Relaxed crystal structures

Ge3AsP (C2/m), relaxed in HSE06:
{"group": "C2/m", "cell": {"a": 20.875, "b": 3.782, "c": 6.665, "beta": 111.54}, "sites": [["Ge", "4i", 0.0629, 0, 0.0618], ["Ge", "4i", 0.0638, 0.5, 0.5829], ["Ge", "4i", 0.1109, 0.5, 0.2931], ["P", "4i", 0.1128, 0, 0.8005], ["As", "4i", 0.2353, 0.5, 0.366]]}

GeAs (Pbam), relaxed in HSE06:
{"group": "Pbam", "cell": {"a": 15.935, "b": 10.91, "c": 3.772}, "sites": [["Ge", "4g", 0.0768, -0.0071, 0], ["Ge", "4g", 0.1595, 0.1826, 0], ["Ge", "4h", 0.2684, 0.9594, 0.5], ["As", "4h", 0.1257, 0.8676, 0.5], ["As", "4g", 0.3012, 0.0968, 0], ["As", "4h", 0.1164, 0.3103, 0.5]]}

GeAs (Pbam), relaxed in HSE06:
{"group": "Pbam", "cell": {"a": 14.056, "b": 12.262, "c": 3.758}, "sites": [["Ge", "4g", 0.0797, 0.0409, 0], ["Ge", "4g", 0.2137, 0.9083, 0], ["Ge", "4h", 0.2692, 0.1435, 0.5], ["As", "4h", 0.0958, 0.1682, 0.5], ["As", "4h", 0.3193, 0.9507, 0.5], ["As", "4g", 0.3561, 0.2246, 0]]}

GeAs (Pnnm), relaxed in HSE06:
{"group": "Pnnm", "cell": {"a": 17.893, "b": 17.775, "c": 3.775}, "sites": [["Ge", "4g", 0.0595, 0.0356, 0], ["Ge", "4g", 0.1709, 0.9514, 0], ["Ge", "4g", 0.3099, 0.2644, 0], ["Ge", "4g", 0.1653, 0.183, 0.5], ["Ge", "4g", 0.2758, 0.1006, 0.5], ["As", "4g", 0.1724, 0.2709, 0], ["As", "4g", 0.3567, 0.1338, 0], ["As", "4g", 0.3772, 0.3208, 0.5], ["As", "4g", 0.0432, 0.1221, 0.5], ["As", "4g", 0.2576, 0.9645, 0.5]]}

Ge3As4 (Pnma), relaxed in HSE06:
{"group": "Pbnm", "cell": {"a": 18.239, "b": 12.276, "c": 3.741}, "sites": [["Ge", "4c", 0.1152, 0.1315, 0.25], ["Ge", "4c", 0.2169, -0.0045, 0.25], ["Ge", "4c", 0.2627, 0.2314, 0.75], ["As", "4c", 0.1294, 0.2588, 0.75], ["As", "4c", 0.2987, 0.0377, 0.75], ["As", "4c", 0.3319, 0.3086, 0.25], ["As", "4c", 0.9881, 0.0655, 0.25]]}

Ge3P4 (Pnma), relaxed in HSE06:
{"group": "Pbnm", "cell": {"a": 17.927, "b": 11.905, "c": 3.565}, "sites": [["Ge", "4c", 0.1137, 0.125, 0.25], ["Ge", "4c", 0.2176, 0.9858, 0.25], ["Ge", "4c", 0.2599, 0.2229, 0.75], ["P", "4c", 0.1299, 0.2491, 0.75], ["P", "4c", 0.2956, 0.0322, 0.75], ["P", "4c", 0.3257, 0.3, 0.25], ["P", "4c", 0.9902, 0.0602, 0.25]]}

Ge3AsP3 (Pnma), relaxed in HSE06:
{"group": "Pbnm", "cell": {"a": 18.323, "b": 11.884, "c": 3.609}, "sites": [["Ge", "4c", 0.1161, 0.1329, 0.25], ["Ge", "4c", 0.2186, 0.9942, 0.25], ["Ge", "4c", 0.2596, 0.2307, 0.75], ["P", "4c", 0.1327, 0.2563, 0.75], ["P", "4c", 0.2945, 0.0398, 0.75], ["P", "4c", 0.3234, 0.3078, 0.25], ["As", "4c", 0.9887, 0.0694, 0.25]]}

Ge3P5 (C2/m), relaxed in HSE06:
{"group": "C2/m", "cell": {"a": 19.046, "b": 3.53, "c": 14.494, "beta": 118.38}, "sites": [["Ge", "4i", 0.0155, 0, 0.0921], ["Ge", "4i", 0.9009, 0, 0.1285], ["Ge", "4i", 0.0563, 0.5, 0.3104], ["P", "4i", 0.0994, 0.5, 0.1828], ["P", "4i", 0.9168, 0.5, 0.2412], ["P", "4i", 0.1062, 0, 0.4292], ["P", "4i", 0.2274, 0, 0.4414], ["P", "4i", 0.7758, 0, 0.9747]]}

Ge5P6 (C2/m), relaxed in HSE06:
{"group": "C2/m", "cell": {"a": 18.939, "b": 3.584, "c": 17.563, "beta": 109.56}, "sites": [["Ge", "4i", 0.0397, 0, 0.0711], ["Ge", "4i", 0.1771, 0, 0.1002], ["Ge", "4i", 0.1288, 0.5, 0.2404], ["Ge", "4i", 0.059, 0, 0.3833], ["Ge", "4i", 0.9398, 0.5, 0.448], ["P", "4i", 0.0098, 0.5, 0.1399], ["P", "4i", 0.2274, 0.5, 0.1862], ["P", "4i", 0.1577, 0, 0.33], ["P", "4i", 0.209, 0, 0.9811], ["P", "4i", 0.9758, 0.5, 0.3335], ["P", "4i", 0.1274, 0, 0.5263]]}

Ge5P6 (C2/m), relaxed in HSE06:
{"group": "C2/m", "cell": {"a": 16.025, "b": 3.587, "c": 40.913, "beta": 104.88}, "sites": [["Ge", "4i", 0.9842, 0, 0.0278], ["Ge", "4i", 0.9258, 0.5, 0.0891], ["Ge", "4i", 0.084, 0.5, 0.1005], ["Ge", "4i", 0.9475, 0, 0.1628], ["Ge", "4i", 0.1058, 0, 0.1742], ["Ge", "4i", 0.0474, 0.5, 0.2356], ["Ge", "4i", 0.0182, 0.5, 0.2916], ["Ge", "4i", -0.0139, 0, 0.3561], ["Ge", "4i", -0.0084, 0.5, 0.4345], ["Ge", "4i", 0.0769, 0, 0.5049], ["P", "4i", 0.1178, 0, 0.0696], ["P", "4i", 0.8918, 0.5, 0.0302], ["P", "4i", 0.8574, 0, 0.108], ["P", "4i", 0.1741, 0.5, 0.1553], ["P", "4i", 0.1398, 0, 0.2331], ["P", "4i", 0.9138, 0.5, 0.1938], ["P", "4i", 0.1522, 0.5, 0.3338], ["P", "4i", 0.1369, 0, 0.3666], ["P", "4i", 0.9303, 0, 0.2974], ["P", "4i", 0.9218, 0.5, 0.3765], ["P", "4i", 0.0891, 0, 0.4493], ["P", "4i", 0.8706, 0.5, 0.4594]]}

Ge5P6 (P21/m), relaxed in HSE06:
{"group": "P2_1/m", "cell": {"a": 8.243, "b": 3.587, "c": 19.991, "beta": 98.78}, "sites": [["Ge", "2e", 0.8891, 0.25, 0.9108], ["Ge", "2e", 0.1866, 0.25, 0.9498], ["Ge", "2e", 0.1048, 0.75, 0.8034], ["Ge", "2e", 0.0769, 0.75, 0.6793], ["Ge", "2e", 0.0437, 0.25, 0.5372], ["P", "2e", 0.3035, 0.75, 0.0147], ["P", "2e", 0.2746, 0.25, 0.8444], ["P", "2e", 0.8395, 0.75, 0.8354], ["P", "2e", 0.3427, 0.75, 0.6459], ["P", "2e", 0.326, 0.25, 0.5738], ["P", "2e", 0.9163, 0.25, 0.6333]]}

Ge3P5 (C2/m), relaxed in HSE06:
{"group": "C2/m", "cell": {"a": 91.909, "b": 3.52, "c": 7.504, "beta": 92.11}, "sites": [["Ge", "4i", 0.0128, 0, 0.9585], ["Ge", "4i", 0.0422, 0.5, 0.8558], ["Ge", "4i", 0.0765, 0, 0.8472], ["Ge", "4i", 0.1058, 0.5, 0.9819], ["Ge", "4i", 0.1401, 0, 0.0435], ["Ge", "4i", 0.17, 0.5, 0.9605], ["Ge", "4i", 0.2044, 0, 0.9591], ["Ge", "4i", 0.2329, 0.5, 0.1428], ["Ge", "4i", 0.2348, 0.5, 0.8179], ["P", "4i", 0.0285, 0, 0.2194], ["P", "4i", 0.0434, 0.5, 0.1688], ["P", "4i", 0.0175, 0.5, 0.7682], ["P", "4i", 0.0531, 0, 0.7108], ["P", "4i", 0.0928, 0, 0.6051], ["P", "4i", 0.1076, 0.5, 0.6711], ["P", "4i", 0.081, 0.5, 0.0425], ["P", "4i", 0.1161, 0, 0.1424], ["P", "4i", 0.1548, 0, 0.3128], ["P", "4i", 0.1699, 0.5, 0.273], ["P", "4i", 0.1456, 0.5, 0.8569], ["P", "4i", 0.1811, 0, 0.8187], ["P", "4i", 0.2203, 0, 0.7147], ["P", "4i", 0.2076, 0.5, 0.16], ["P", "4i", 0.2425, 0, 0.3115]]}

Ge3P5 (Cm), relaxed in HSE06:
{"group": "Cm", "cell": {"a": 29.2, "b": 3.527, "c": 8.097, "beta": 98.27}, "sites": [["Ge", "2a", 0, 0, 0], ["Ge", "2a", 0.0866, 0.5, 0.8798], ["Ge", "2a", 0.1929, 0, 0.8183], ["Ge", "2a", 0.292, 0.5, 1.0074], ["Ge", "2a", 0.3194, 0.5, 0.7355], ["Ge", "2a", 0.3909, 0, 0.0187], ["P", "2a", 0.0613, 0, 0.2291], ["P", "2a", 0.1052, 0.5, 0.1711], ["P", "2a", 1.0054, 0.5, 0.8181], ["P", "2a", 0.1122, 0, 0.7314], ["P", "2a", 0.2146, 0, 0.5461], ["P", "2a", 0.2122, 0.5, 1.0011], ["P", "2a", 0.2607, 0.5, 0.5074], ["P", "2a", 0.3708, 0, 0.7257], ["P", "2a", 0.3263, 0, 0.1644], ["P", "2a", 0.435, 0.5, 0.139]]}
